Relaxed structures from a DFT study of an SnS-type monolayer of GeSe; at +4% strain along the armchair axis with the other axis held

They can include metastable forms, forms that only their symmetry keeps from distorting, and reference structures, such as a clean host or a free molecule. Many lattices were held, and may come from another functional.

A free-standing sheet (2 Ge and 2 Se atoms), relaxed in r2SCAN+rVV10:
4
Lattice="4.8004 0 0 0 3.7723 0 0 0 17" pbc="T T F"
Se 0.218 0 7.225
Ge 2.618 1.886 7.367
Ge 0.218 0 9.633
Se 2.618 1.886 9.775

A free-standing sheet (2 Ge and 2 Se atoms), relaxed in r2SCAN+rVV10:
4
Lattice="4.8004 0 0 0 3.7723 0 0 0 17" pbc="T T F"
Ge 2.955 1.886 7.172
Se 4.682 0 7.348
Se 2.282 1.886 9.611
Ge 0.555 0 9.786

A free-standing sheet (2 Ge and 2 Se atoms), relaxed in r2SCAN+rVV10:
4
Lattice="4.8004 0 0 0 3.7723 0 0 0 17" pbc="T T F"
Ge 2.06 1.886 7.153
Se 0.301 0 7.34
Se 2.536 1.886 9.66
Ge 0.777 0 9.847

A free-standing sheet (2 Ge and 2 Se atoms), relaxed in r2SCAN+rVV10:
4
Lattice="4.8004 0 0 0 3.7723 0 0 0 17" pbc="T T F"
Ge 2.618 2.07 7.342
Se 0.218 3.588 7.264
Ge 0.218 0.184 9.658
Se 2.618 1.702 9.736

A free-standing sheet (2 Ge and 2 Se atoms), relaxed in r2SCAN+rVV10 while held at one point of the path of reversal:
4
Lattice="4.8004 0 0 0 3.7723 0 0 0 17" pbc="T T F"
Ge 2.06 1.886 7.134
Se 0.301 3.772 7.318
Se 2.536 1.886 9.64
Ge 0.776 0.001 9.825

A free-standing sheet (2 Ge and 2 Se atoms), relaxed in r2SCAN:
4
Lattice="4.943 0 0 0 3.7529 0 0 0 17" pbc="T T F"
Se 0.225 0 7.224
Ge 2.696 1.876 7.384
Ge 0.225 0 9.616
Se 2.696 1.876 9.776

A free-standing sheet (2 Ge and 2 Se atoms), relaxed in r2SCAN:
4
Lattice="4.943 0 0 0 3.7529 0 0 0 17" pbc="T T F"
Ge 3.07 1.877 7.163
Se 4.793 0 7.37
Se 2.323 1.877 9.589
Ge 0.599 0 9.795

A free-standing sheet (2 Ge and 2 Se atoms), relaxed in r2SCAN:
4
Lattice="4.943 0 0 0 3.7529 0 0 0 17" pbc="T T F"
Ge 2.085 1.876 7.143
Se 0.331 0 7.347
Se 2.589 1.876 9.653
Ge 0.836 0 9.857

A free-standing sheet (2 Ge and 2 Se atoms), relaxed in r2SCAN:
4
Lattice="4.943 0 0 0 3.7529 0 0 0 17" pbc="T T F"
Se 0.225 3.533 7.274
Ge 2.696 2.096 7.361
Ge 0.225 0.22 9.639
Se 2.696 1.657 9.726

A free-standing sheet (2 Ge and 2 Se atoms), relaxed in r2SCAN while held at one point of the path of reversal:
4
Lattice="4.943 0 0 0 3.7529 0 0 0 17" pbc="T T F"
Ge 2.076 1.877 7.114
Se 0.325 0.001 7.336
Se 2.596 1.876 9.622
Ge 0.845 3.752 9.844

A free-standing sheet (2 Ge and 2 Se atoms), relaxed in PBEsol:
4
Lattice="4.2334 0 0 0 3.9433 0 0 0 17" pbc="T T F"
Se 0.192 0 7.179
Ge 2.309 1.972 7.35
Ge 0.192 0 9.65
Se 2.309 1.972 9.821

A free-standing sheet (2 Ge and 2 Se atoms), relaxed in PBEsol:
4
Lattice="4.2334 0 0 0 3.9433 0 0 0 17" pbc="T T F"
Se 0.018 0.001 7.231
Ge 2.483 1.971 7.33
Ge 0.367 0 9.712
Se 2.135 1.972 9.81

A free-standing sheet (2 Ge and 2 Se atoms), relaxed in PBEsol:
4
Lattice="4.2334 0 0 0 3.9433 0 0 0 17" pbc="T T F"
Se 0.223 0 7.184
Ge 2.125 1.972 7.329
Ge 0.377 0 9.671
Se 2.278 1.972 9.816

A free-standing sheet (2 Ge and 2 Se atoms), relaxed in PBEsol:
4
Lattice="4.2334 0 0 0 3.9433 0 0 0 17" pbc="T T F"
Se 0.192 3.836 7.19
Ge 2.309 2.078 7.339
Ge 0.192 0.107 9.661
Se 2.309 1.865 9.81

A free-standing sheet (2 Ge and 2 Se atoms), relaxed in PBEsol while held at one point of the path of reversal:
4
Lattice="4.2334 0 0 0 3.9433 0 0 0 17" pbc="T T F"
Se 0.192 3.837 7.211
Ge 2.309 2.08 7.359
Ge 0.192 0.106 9.683
Se 2.31 1.864 9.831

A free-standing sheet (2 Ge and 2 Se atoms), relaxed in LDA:
4
Lattice="4.1869 0 0 0 3.9126 0 0 0 17" pbc="T T F"
Se 0.19 0 7.19
Ge 2.284 1.956 7.349
Ge 0.19 0 9.651
Se 2.284 1.956 9.81

A free-standing sheet (2 Ge and 2 Se atoms), relaxed in LDA:
4
Lattice="4.1869 0 0 0 3.9126 0 0 0 17" pbc="T T F"
Se 0.023 0.001 7.239
Ge 2.45 1.955 7.334
Ge 0.357 0 9.708
Se 2.117 1.957 9.803

A free-standing sheet (2 Ge and 2 Se atoms), relaxed in LDA:
4
Lattice="4.1869 0 0 0 3.9126 0 0 0 17" pbc="T T F"
Se 0.207 0 7.192
Ge 2.154 1.956 7.339
Ge 0.32 0 9.661
Se 2.267 1.956 9.808

A free-standing sheet (2 Ge and 2 Se atoms), relaxed in LDA:
4
Lattice="4.1869 0 0 0 3.9126 0 0 0 17" pbc="T T F"
Se 0.19 3.81 7.2
Ge 2.284 2.059 7.339
Ge 0.19 0.103 9.661
Se 2.284 1.853 9.8

A free-standing sheet (2 Ge and 2 Se atoms), relaxed in LDA while held at one point of the path of reversal:
4
Lattice="4.1869 0 0 0 3.9126 0 0 0 17" pbc="T T F"
Se 0.19 3.807 7.221
Ge 2.287 2.062 7.359
Ge 0.187 0.104 9.682
Se 2.284 1.852 9.82
